Relaxed point defects in VCu3Se4 (I-42m)

Each is one defect in a periodic cell, named by the atoms that it adds and removes. Nearby atoms may have rearranged, and its site needn't be the most stable one. Unless it was free, the lattice is the bulk crystal's, which may come from another functional.

V in place of one Se atom (Cu18Se23V7, charge +3, atomic moments summing to 1.9 μB), loosely relaxed in r2SCAN:
48
Lattice="2.762 -8.286 -5.4382 2.762 8.286 -5.4382 8.286 -2.762 5.4382" pbc="T T T"
Cu 5.585 -2.822 -8.086
Cu 4.885 3.493 -7.462
Cu 9.098 -0.67 -7.444
Se 4.109 -4.109 -6.714
Se 6.974 -1.402 -6.722
Se 4.103 1.443 -6.654
Cu 6.426 -4.589 -6.255
Cu 5.508 5.401 -5.563
Cu 10.873 -0.024 -5.498
V 2.826 -2.723 -5.38
V 8.412 -2.644 -5.351
Cu 5.563 0.013 -5.366
V 2.819 2.881 -5.361
V 2.832 -8.216 -5.336
V 8.306 2.83 -5.334
Se 7.099 -4.027 -4.061
Se 6.944 1.471 -4.058
Se 12.526 -4.117 -4.039
Se 4.139 -1.377 -4.021
Se 4.213 4.143 -4.02
Se 9.686 -1.338 -3.928
Cu 5.624 -2.705 -2.732
Cu 2.768 0.094 -2.731
Cu 8.33 -5.47 -2.623
Cu 11.103 -2.74 -2.647
Cu 8.282 0.107 -2.629
Cu 5.612 2.827 -2.57
Se 4.304 -4.17 -1.397
Se 9.73 -9.689 -1.276
Se 6.834 -6.752 -1.329
Se 9.765 -4.153 -1.266
Se 1.374 -1.271 -1.314
Se 6.893 -1.282 -1.28
Se 4.174 1.391 -1.309
Se 9.756 1.491 -1.317
Se 7.04 4.242 -1.265
V 9.734 4.199 -1.282
Cu 8.306 -2.729 0.031
V 5.548 0.078 0.026
Cu 8.197 2.647 0.18
Se 9.766 -7.022 1.207
Se 4.032 -1.265 1.181
Se 9.732 -1.293 1.298
Se 6.951 -4.082 1.476
Se 6.838 1.31 1.508
Cu 8.56 -5.61 2.611
Cu 5.421 -2.507 2.599
Cu 8.373 -0.032 2.76

V in place of one Se atom (Cu18Se23V7, charge +5, atomic moments summing to 2 μB), loosely relaxed in r2SCAN:
48
Lattice="2.762 -8.286 -5.4382 2.762 8.286 -5.4382 8.286 -2.762 5.4382" pbc="T T T"
Cu 5.473 -2.867 -8.152
Cu 9.078 -0.645 -7.273
Cu 4.832 3.526 -7.173
Se 3.986 -4.285 -6.815
Se 6.922 -1.459 -6.805
Se 4.048 1.354 -6.633
Cu 6.333 -4.644 -6.321
V 2.783 -2.849 -5.362
V 8.285 -2.718 -5.391
Cu 5.63 0.005 -5.411
Cu 10.983 0.045 -5.327
V 2.74 2.759 -5.32
V 8.32 2.793 -5.197
Se 4.279 -1.551 -4.157
Se 6.98 -4.098 -4.098
Se 12.457 -4.145 -4.1
Se 4.156 4.153 -4.116
Se 9.652 -1.424 -4.027
Se 6.902 1.437 -3.998
Cu 2.78 -0.304 -2.943
Cu 11.042 -2.824 -2.666
Cu 8.316 0.031 -2.66
Cu 8.275 -5.458 -2.623
Cu 5.606 -2.799 -2.61
Cu 5.459 2.825 -2.578
V 1.332 1.322 -1.434
Se 3.986 1.283 -1.423
Se 6.9 -1.327 -1.262
Se 9.771 1.393 -1.299
Se 6.938 4.259 -1.312
Se 6.884 -6.731 -1.184
Se 4.308 -4.199 -1.218
Se 9.736 -4.215 -1.21
Se 9.847 -9.632 -1.108
Se 1.388 -1.213 -1.104
V 10.002 4.514 -0.973
V 5.472 0.048 -0.027
Cu 8.26 2.756 0.022
Cu 8.178 -2.868 0.075
Cu 2.881 -2.754 0.052
Se 6.726 1.485 1.28
Se 9.803 -6.979 1.436
Se 9.605 -1.459 1.432
Se 4.151 -1.218 1.363
Se 6.899 -4.114 1.666
Cu 8.004 0.004 2.479
Cu 8.538 -5.524 2.809
Cu 5.521 -2.46 2.831

V in place of one Se atom (Cu18Se23V7, charge +2, atomic moments summing to 0.9 μB), loosely relaxed in r2SCAN:
48
Lattice="2.762 -8.286 -5.4382 2.762 8.286 -5.4382 8.286 -2.762 5.4382" pbc="T T T"
Cu 5.578 -2.811 -8.073
Cu 9.129 -0.717 -7.415
Cu 4.881 3.516 -7.446
Se 4.102 -4.113 -6.697
Se 6.97 -1.378 -6.733
Se 4.125 1.434 -6.671
Cu 6.429 -4.578 -6.268
Cu 5.511 5.396 -5.573
Cu 10.858 -0.054 -5.512
V 2.823 -2.725 -5.367
V 8.401 -2.613 -5.353
Cu 5.585 0.035 -5.351
V 2.845 2.859 -5.358
V 8.309 2.82 -5.336
Se 7.103 -4.027 -4.068
Se 12.5 -4.121 -4.023
Se 4.147 -1.375 -4.033
Se 6.963 1.489 -4.038
Se 4.211 4.153 -4.012
Se 9.662 -1.33 -3.91
Cu 5.617 -2.71 -2.731
Cu 2.77 0.095 -2.745
Cu 8.331 -5.473 -2.622
Cu 11.09 -2.738 -2.645
Cu 8.289 0.128 -2.589
Cu 5.606 2.837 -2.543
Se 4.328 -4.191 -1.383
Se 1.403 -1.33 -1.372
Se 9.676 -9.654 -1.335
Se 6.819 -6.752 -1.326
Se 9.764 -4.157 -1.253
Se 6.893 -1.29 -1.275
Se 4.169 1.384 -1.305
Se 9.777 1.493 -1.284
V 9.771 4.246 -1.254
Se 7.033 4.275 -1.249
Cu 8.307 -2.728 0.045
V 5.542 0.079 0.024
V 11.04 5.515 -0.015
Cu 8.222 2.69 0.172
Se 9.762 -7.037 1.211
Se 4.045 -1.277 1.184
Se 9.733 -1.277 1.299
Se 6.953 -4.102 1.469
Se 6.85 1.329 1.479
Cu 8.529 -5.622 2.62
Cu 5.441 -2.533 2.59
Cu 8.368 -0.019 2.767

V in place of one Se atom (Cu18Se23V7, charge +4, atomic moments summing to 2.9 μB), loosely relaxed in r2SCAN:
48
Lattice="2.762 -8.286 -5.4382 2.762 8.286 -5.4382 8.286 -2.762 5.4382" pbc="T T T"
Cu 5.466 -2.848 -8.118
Cu 9.061 -0.657 -7.356
Cu 4.863 3.477 -7.231
Se 3.971 -4.267 -6.805
Se 6.918 -1.438 -6.766
Se 4.039 1.37 -6.629
Cu 6.277 -4.712 -6.278
V 8.298 -2.706 -5.375
Cu 10.989 -0.013 -5.366
Cu 5.64 0.063 -5.393
V 2.787 -2.819 -5.344
V 2.751 2.79 -5.326
V 8.313 2.789 -5.231
Se 4.293 -1.506 -4.153
Se 12.43 -4.18 -4.075
Se 6.974 -4.091 -4.101
Se 4.135 4.141 -4.082
Se 9.647 -1.411 -3.997
Se 6.912 1.477 -3.962
Cu 2.753 -0.278 -2.968
Cu 11.045 -2.819 -2.676
Cu 8.246 -5.442 -2.614
Cu 5.621 -2.766 -2.63
Cu 8.358 0.099 -2.625
Cu 5.454 2.845 -2.549
Se 3.998 1.275 -1.417
V 1.383 1.356 -1.411
Se 6.955 -1.321 -1.297
Se 9.828 1.488 -1.305
Se 6.962 4.254 -1.284
Se 6.876 -6.765 -1.195
Se 4.301 -4.171 -1.219
Se 9.735 -4.209 -1.214
Se 9.844 -9.706 -1.099
Se 1.371 -1.168 -1.105
V 9.948 4.414 -0.976
Cu 2.809 -2.775 0.031
V 5.489 0.015 -0.026
Cu 8.202 -2.853 0.056
Cu 8.222 2.699 0.083
Se 4.135 -1.276 1.338
Se 9.804 -7.001 1.4
Se 9.616 -1.401 1.413
Se 6.72 1.458 1.353
Se 6.906 -4.131 1.606
Cu 7.979 -0.051 2.533
Cu 8.602 -5.491 2.734
Cu 5.526 -2.505 2.788

V in place of one Cu atom (Cu17Se24V7, charge +4), loosely relaxed in r2SCAN:
48
Lattice="2.762 -8.286 -5.4382 2.762 8.286 -5.4382 8.286 -2.762 5.4382" pbc="T T T"
Cu 5.493 -2.789 -8.204
Cu 8.335 0.008 -8.055
Se 4.137 1.388 -6.851
Se 4.102 -4.133 -6.764
Se 6.945 -1.487 -6.819
Cu 5.597 -5.491 -5.452
Cu 5.608 -0.02 -5.479
V 2.808 -2.774 -5.423
V 13.776 -2.754 -5.437
V 8.301 -2.749 -5.413
Cu 11.047 -0.062 -5.402
V 2.764 2.815 -5.436
Cu 5.401 5.617 -5.439
Se 12.45 -4.155 -4.173
Se 7.001 -4.13 -4.092
Se 4.14 -1.382 -4.139
Se 6.971 1.434 -4.147
Se 4.133 4.081 -4.084
Se 4.18 -6.885 -4.049
Se 9.597 -1.376 -4.049
Cu 5.534 -2.764 -2.781
Cu 11.046 -2.799 -2.802
Cu 2.766 0.044 -2.803
V 2.8 -5.524 -2.699
Cu 8.316 -5.541 -2.679
Cu 8.212 -0.016 -2.658
Cu 5.574 2.737 -2.696
Cu 10.977 2.78 -2.653
Se 4.099 -4.099 -1.355
Se 1.304 -1.242 -1.385
Se 4.176 1.324 -1.362
Se 9.709 -9.714 -1.338
Se 6.917 -6.855 -1.263
Se 9.784 -4.219 -1.331
Se 6.805 -1.391 -1.304
Se 9.661 1.332 -1.314
Se 6.862 4.21 -1.331
V 5.558 -5.504 0.012
Cu 8.295 -2.823 -0.036
V 5.5 0.004 0.011
Cu 8.187 2.722 0.003
Se 9.707 -1.336 1.242
Se 6.845 -4.147 1.346
Se 4.122 -1.337 1.322
Se 9.673 -6.917 1.435
Se 6.855 1.298 1.375
Cu 5.487 -2.722 2.711
Cu 8.309 -0.041 2.717

V in place of one Cu atom (Cu17Se24V7, charge +3, atomic moments summing to 1.2 μB), loosely relaxed in r2SCAN:
48
Lattice="2.762 -8.286 -5.4382 2.762 8.286 -5.4382 8.286 -2.762 5.4382" pbc="T T T"
Cu 5.495 -2.797 -8.189
Cu 8.327 -0.01 -8.054
Se 4.091 -4.127 -6.766
Se 6.936 -1.485 -6.805
Se 4.078 1.359 -6.778
Cu 5.575 -5.497 -5.454
Cu 5.602 -0.002 -5.476
Cu 5.42 5.584 -5.46
V 2.802 -2.747 -5.43
V 8.298 -2.746 -5.424
Cu 11.058 -0.052 -5.408
V 8.324 2.768 -5.392
Se 12.454 -4.176 -4.153
Se 4.201 -6.953 -4.102
Se 6.987 -4.127 -4.106
Se 4.16 -1.381 -4.13
Se 9.611 -1.397 -4.064
Se 6.957 1.414 -4.104
Se 4.133 4.097 -4.079
Cu 5.547 -2.756 -2.765
Cu 11.066 -2.806 -2.794
Cu 2.787 0.021 -2.781
V 2.777 -5.512 -2.703
Cu 8.301 -5.536 -2.693
Cu 8.235 -0.024 -2.68
Cu 5.559 2.76 -2.69
Cu 10.972 2.777 -2.644
Se 9.685 -9.714 -1.365
Se 1.321 -1.274 -1.391
Se 4.184 1.334 -1.354
Se 6.907 -6.864 -1.278
Se 9.757 -4.204 -1.344
Se 4.192 -4.09 -1.299
Se 6.818 -1.366 -1.302
Se 9.654 1.324 -1.317
Se 6.87 4.215 -1.337
Cu 8.291 -2.801 -0.033
V 5.501 0.01 0.018
V 11.032 0.037 0.024
Cu 8.21 2.742 -0.01
V 11.019 5.524 -0.017
Se 9.697 -1.366 1.289
Se 4.115 -1.335 1.298
Se 9.631 -6.835 1.352
Se 6.872 -4.141 1.352
Se 6.864 1.329 1.364
Cu 5.48 -2.716 2.673
Cu 8.295 -0.031 2.715
